Relaxed structures: Mo on AlGaSb2(001)

The contact is strained to fit the semiconductor's face, in one or more orientations, and the learned potential PET-MAD chose the terminations. DFT then relaxed each cell, with the semiconductor's middle held.

A periodic cell with two interfaces (Al14Ga13Mo45Sb24), relaxed in r2SCAN:
96
Lattice="4.3582 4.3582 0 -8.7165 4.3582 0 1.3989 1.1287 37.7984" pbc="T T T"
Al -2.179 2.179 0.772
Al 2.179 2.179 0.772
Al -2.179 6.537 0.772
Sb 0 2.179 2.316
Sb -4.358 6.537 2.316
Sb 0 6.537 2.316
Ga -4.358 4.358 3.848
Ga 0 4.358 3.848
Ga 4.358 4.358 3.848
Sb -6.537 4.358 5.38
Sb -2.179 4.358 5.38
Sb 2.179 4.358 5.38
Al -2.171 2.159 6.904
Al 2.164 2.183 6.921
Al -2.178 6.561 6.928
Sb -0.02 2.213 8.494
Sb -4.368 6.504 8.466
Sb 0.033 6.597 8.47
Ga -3.757 4.38 10.036
Ga -0.278 4.436 10.012
Ga -4.194 8.697 9.958
Sb -1.98 1.889 12.24
Sb -5.471 3.352 12.186
Sb -6.297 6.542 12.185
Al -2.703 4.841 12.331
Al 0.142 4.305 12.444
Ga -4.055 8.486 12.364
Mo -1.37 3.569 14.51
Mo -4.11 4.125 14.527
Mo -6.81 4.721 14.469
Mo -1.894 6.282 14.46
Mo -4.611 6.828 14.464
Mo 1.344 3.069 14.575
Mo 3.555 5.208 14.566
Mo 0.843 5.774 14.56
Mo 0.278 1.955 16.696
Mo -2.458 2.496 16.715
Mo 2.465 4.13 16.697
Mo -0.29 4.691 16.721
Mo -2.994 5.226 16.701
Mo -5.701 5.764 16.676
Mo -0.823 7.401 16.698
Mo -3.509 7.927 16.679
Mo 1.356 3.037 18.883
Mo -1.358 3.599 18.903
Mo -4.071 4.125 18.902
Mo -6.794 4.689 18.874
Mo 3.55 5.213 18.908
Mo 0.821 5.768 18.904
Mo -1.911 6.316 18.897
Mo -4.621 6.866 18.903
Mo 0.279 1.955 21.088
Mo -2.467 2.52 21.128
Mo 2.446 4.143 21.104
Mo -0.28 4.687 21.101
Mo -2.981 5.218 21.133
Mo -5.711 5.766 21.08
Mo -0.815 7.402 21.127
Mo -3.5 7.921 21.116
Mo 3.564 5.215 23.219
Mo 1.377 3.06 23.335
Mo -6.813 4.7 23.291
Mo 0.798 5.771 23.304
Mo -4.642 6.859 23.258
Mo -1.32 3.559 23.362
Mo -4.11 4.176 23.377
Mo -1.881 6.281 23.381
Mo 2.531 4.204 25.436
Mo 1.873 6.784 25.401
Mo -3.628 7.891 25.359
Al 0.189 1.907 25.513
Mo -2.983 5.3 25.533
Al -5.692 5.764 25.498
Al -0.285 4.738 25.599
Mo -0.775 7.427 25.562
Sb 1.381 3.31 27.76
Sb -3.415 3.4 27.794
Sb -2.593 7.54 27.813
Ga -7.312 5.418 29.277
Ga 1.402 5.525 29.294
Ga -2.96 5.479 29.41
Sb 3.587 5.488 30.836
Sb -5.162 5.509 30.891
Sb -0.76 5.463 30.891
Al -0.78 3.308 32.418
Al -5.138 7.666 32.418
Al -0.78 7.666 32.418
Sb -2.959 3.308 33.963
Sb 1.399 3.308 33.963
Sb -2.959 7.666 33.963
Ga -7.318 5.487 35.495
Ga -2.959 5.487 35.495
Ga 1.399 5.487 35.495
Sb -5.138 5.487 37.026
Sb -0.78 5.487 37.026
Sb 3.578 5.487 37.026
